Relaxed surfaces of NbGa2Al (I4/mmm)

Miller indices refer to the conventional cell with roughly a = 3.8 Å, c = 8.7 Å. A slab's termination, or an adsorbate's site, needn't be the most stable one. Unless it was free, the lattice is the bulk crystal's, which may come from another functional.

A (112) slab (7 Al, 14 Ga and 7 Nb atoms), relaxed in r2SCAN:
28
Lattice="5.0693 0 0 0 5.3797 0 0 0 28.4598" pbc="T T F"
Al 5.063 2.69 7.148
Ga 2.53 1.295 7.32
Ga 2.53 4.085 7.32
Nb 5.008 0 7.466
Ga 1.076 1.351 9.626
Nb 3.624 2.69 9.646
Ga 1.076 4.028 9.626
Al 3.546 0 9.661
Ga 4.738 1.341 11.932
Al 2.185 2.69 11.918
Ga 4.738 4.039 11.932
Nb 2.202 0 11.971
Al 0.787 0 14.23
Ga 3.322 1.348 14.23
Nb 0.787 2.69 14.23
Ga 3.322 4.032 14.23
Nb 4.442 0 16.489
Ga 1.906 1.341 16.528
Al 4.459 2.69 16.542
Ga 1.906 4.039 16.528
Al 3.098 0 18.799
Ga 0.499 1.351 18.834
Nb 3.02 2.69 18.814
Ga 0.499 4.028 18.834
Nb 1.636 0 20.994
Ga 4.114 1.295 21.14
Ga 4.114 4.085 21.14
Al 1.581 2.69 21.312

A (101) slab (8 Al, 16 Ga and 8 Nb atoms), relaxed in r2SCAN:
32
Lattice="5.0693 0 0 -2.2147 7.0523 0 0 0 28.694" pbc="T T F"
Al 1.904 5.379 7.582
Ga 2.653 3.001 8.215
Ga -1.031 6.611 8.221
Nb 3.59 0.568 9.165
Nb -0.033 4.141 9.178
Ga 1.026 1.653 9.747
Ga 2.5 5.123 10.079
Al 3.607 2.63 10.845
Al -0.09 6.205 10.851
Ga 4.742 0.169 11.708
Ga 1.082 3.622 11.704
Nb 2.206 1.162 12.623
Nb -1.434 4.682 12.624
Ga -0.328 2.186 13.475
Ga 1.106 5.703 13.454
Al 2.205 3.212 14.344
Al -1.417 6.729 14.35
Ga 3.33 0.702 15.219
Ga -0.318 4.238 15.24
Nb 0.797 1.727 16.071
Nb 2.222 5.259 16.07
Ga 3.33 2.72 16.986
Ga -0.295 6.319 16.99
Al 4.465 0.259 17.849
Al 0.877 3.736 17.842
Ga 3.356 4.818 18.615
Ga 1.976 1.235 18.947
Nb -0.588 2.321 19.529
Nb 0.82 5.8 19.516
Ga 1.818 3.33 20.473
Ga -1.865 6.94 20.478
Al -1.116 4.562 21.111

A (110) slab (12 Al, 24 Ga and 12 Nb atoms), relaxed in r2SCAN:
48
Lattice="5.3797 0 0 0 8.5936 0 0 0 30.9192" pbc="T T F"
Ga 1.345 6.445 7.598
Ga 4.035 6.445 7.598
Al 2.69 0.081 8.581
Al 0 4.216 8.581
Nb 2.69 4.412 8.826
Nb 0 8.478 8.826
Ga 1.345 2.148 9.77
Ga 4.035 2.148 9.77
Ga 1.345 6.445 10.193
Ga 4.035 6.445 10.193
Nb 2.69 0.004 11.437
Al 0 0.107 11.444
Al 2.69 4.19 11.444
Nb 0 4.293 11.437
Ga 1.345 2.148 12.7
Ga 4.035 2.148 12.7
Ga 1.345 6.445 12.798
Ga 4.035 6.445 12.798
Nb 0 0 14.132
Al 2.69 0.014 14.105
Al 0 4.283 14.105
Nb 2.69 4.297 14.132
Ga 1.345 2.148 15.431
Ga 4.035 2.148 15.431
Ga 1.345 6.445 15.488
Ga 4.035 6.445 15.488
Nb 2.69 0 16.788
Nb 0 4.297 16.788
Al 2.69 4.311 16.814
Al 0 8.58 16.814
Ga 1.345 2.148 18.121
Ga 4.035 2.148 18.121
Ga 1.345 6.445 18.22
Ga 4.035 6.445 18.22
Nb 2.69 4.301 19.483
Al 0 4.403 19.475
Al 2.69 8.487 19.475
Nb 0 8.589 19.483
Ga 1.345 2.148 20.727
Ga 4.035 2.148 20.727
Ga 1.345 6.445 21.15
Ga 4.035 6.445 21.15
Nb 2.69 0.115 22.094
Nb 0 4.181 22.094
Al 2.69 4.378 22.338
Al 0 8.513 22.338
Ga 1.345 2.148 23.321
Ga 4.035 2.148 23.321

A (001) slab (4 Al, 8 Ga and 4 Nb atoms), relaxed in r2SCAN with the first 8 atoms held:
16
Lattice="3.8041 0 0 0 3.8041 0 0 0 29.8189" pbc="T T F"
Al 0 0 11.687
Nb 1.902 1.902 11.687
Ga 1.902 0 13.835
Ga 0 1.902 13.835
Nb 0 0 15.984
Al 1.902 1.902 15.984
Ga 1.902 0 18.132
Ga 0 1.902 18.132
Al 1.902 1.902 7.034
Nb 0 0 7.437
Ga 1.902 0 9.483
Ga 0 1.902 9.483
Nb 1.902 1.902 20.273
Al 0 0 20.352
Ga 1.902 0 22.477
Ga 0 1.902 22.477
